Relaxed surfaces of Ca2V2O7 (P-1)

Miller indices refer to the conventional cell with roughly a = 6.7 Å, b = 7.0 Å, c = 7.0 Å, alpha = 85.8°, beta = 63.9°, gamma = 82.7°. A slab's termination, or an adsorbate's site, needn't be the most stable one. Unless it was free, the lattice is the bulk crystal's, which may come from another functional.

A (001) slab with H2O added as an adsorbate (Ca8H2O29V8), relaxed in r2SCAN with the first 22 atoms held:
47
Lattice="6.6614 0 0 0.8841 6.886 0 0 0 26.6333" pbc="T T F"
O 6.583 5.572 6.195
O 2.983 5.414 6.742
O 5.128 3.231 6.85
O 3.279 0.983 7.032
Ca 5.531 0.893 7.092
Ca 2.826 3.22 7.402
V 6.064 4.571 7.403
V 3.406 6.561 7.812
O 0.908 0.62 8.06
O 0.759 3.944 8.257
O 5.097 5.703 8.407
O 5.526 1.381 9.39
O 3.31 3.137 9.626
O 3.043 6.28 9.661
V 0.639 0.352 9.884
V 4.589 2.37 10.452
Ca 1.257 3.842 10.558
O 7.242 6.042 10.583
O 1.1 1.523 10.962
Ca 4.967 5.917 10.95
O 5.564 3.592 11.193
O 3.949 1.369 11.648
O 3.142 5.751 12.494
O 1.534 3.529 12.95
Ca 2.113 1.201 13.18
O 5.989 5.599 13.163
O 6.495 1.081 13.543
Ca 5.817 3.282 13.568
V 2.504 4.755 13.698
V 6.446 6.765 14.244
O 4.039 0.837 14.467
O 3.783 4.008 14.532
O 1.553 5.757 14.746
O 1.973 1.413 15.723
O 6.393 3.211 15.833
O 6.159 6.491 16.076
V 3.686 0.579 16.319
V 1.068 2.591 16.7
Ca 4.368 3.987 16.805
Ca 1.541 6.247 17.036
O 3.786 6.203 17.141
O 2.011 3.918 17.239
O 4.116 1.747 17.359
O 0.491 1.645 17.965
H 6.157 2.934 18.729
O 5.7 3.803 18.836
H 5.323 3.801 19.718

A (001) slab with H2O added as an adsorbate (Ca8H2O29V8), relaxed in HSE06+D4 with the first 22 atoms held:
47
Lattice="6.6614 0 0 0.8841 6.886 0 0 0 26.6333" pbc="T T F"
O 6.583 5.572 6.195
O 2.983 5.414 6.742
O 5.128 3.231 6.85
O 3.279 0.983 7.032
Ca 5.531 0.893 7.092
Ca 2.826 3.22 7.402
V 6.064 4.571 7.403
V 3.406 6.561 7.812
O 0.908 0.62 8.06
O 0.759 3.944 8.257
O 5.097 5.703 8.407
O 5.526 1.381 9.39
O 3.31 3.137 9.626
O 3.043 6.28 9.661
V 0.639 0.352 9.884
V 4.589 2.37 10.452
Ca 1.257 3.842 10.558
O 7.242 6.042 10.583
O 1.1 1.523 10.962
Ca 4.967 5.917 10.95
O 5.564 3.592 11.193
O 3.949 1.369 11.648
O 3.154 5.737 12.477
O 1.559 3.534 12.935
O 6.011 5.612 13.149
Ca 2.107 1.197 13.168
O 6.484 1.093 13.538
Ca 5.844 3.306 13.555
V 2.523 4.753 13.67
V 6.453 6.775 14.215
O 4.029 0.806 14.435
O 3.794 4.016 14.498
O 1.57 5.757 14.691
O 1.983 1.416 15.696
O 6.411 3.208 15.806
O 6.197 6.522 16.03
V 3.702 0.564 16.265
V 1.078 2.587 16.659
Ca 4.368 3.952 16.768
Ca 1.57 6.24 16.966
O 3.814 6.178 17.048
O 2.014 3.905 17.192
O 4.11 1.716 17.305
O 0.509 1.659 17.917
H 6.172 2.916 18.705
O 5.652 3.743 18.83
H 5.196 3.647 19.667
